Relaxed surfaces of TiSBr (Pmmn)

Miller indices refer to the conventional cell with roughly a = 3.5 Å, b = 4.8 Å, c = 9.0 Å. A slab's termination, or an adsorbate's site, needn't be the most stable one. Unless it was free, the lattice is the bulk crystal's, which may come from another functional.

A (001) slab (8 Br, 8 S and 8 Ti atoms), relaxed in r2SCAN+rVV10:
24
Lattice="3.5278 0 0 0 9.7127 0 0 0 27.6877" pbc="T T F"
Br 0.882 3.657 7.323
Br 0.882 8.513 7.323
S 2.646 1.205 9.129
S 2.646 6.062 9.129
Ti 2.646 3.585 9.228
Ti 2.646 8.441 9.228
Ti 0.882 1.329 10.808
Ti 0.882 6.186 10.808
S 0.882 3.709 10.911
S 0.882 8.565 10.911
Br 2.646 1.257 12.707
Br 2.646 6.113 12.707
Br 0.882 3.687 14.98
Br 0.882 8.544 14.98
S 2.646 1.236 16.777
S 2.646 6.092 16.777
Ti 2.646 3.615 16.88
Ti 2.646 8.471 16.88
Ti 0.882 1.359 18.46
Ti 0.882 6.216 18.46
S 0.882 3.739 18.559
S 0.882 8.595 18.559
Br 2.646 1.287 20.365
Br 2.646 6.144 20.365
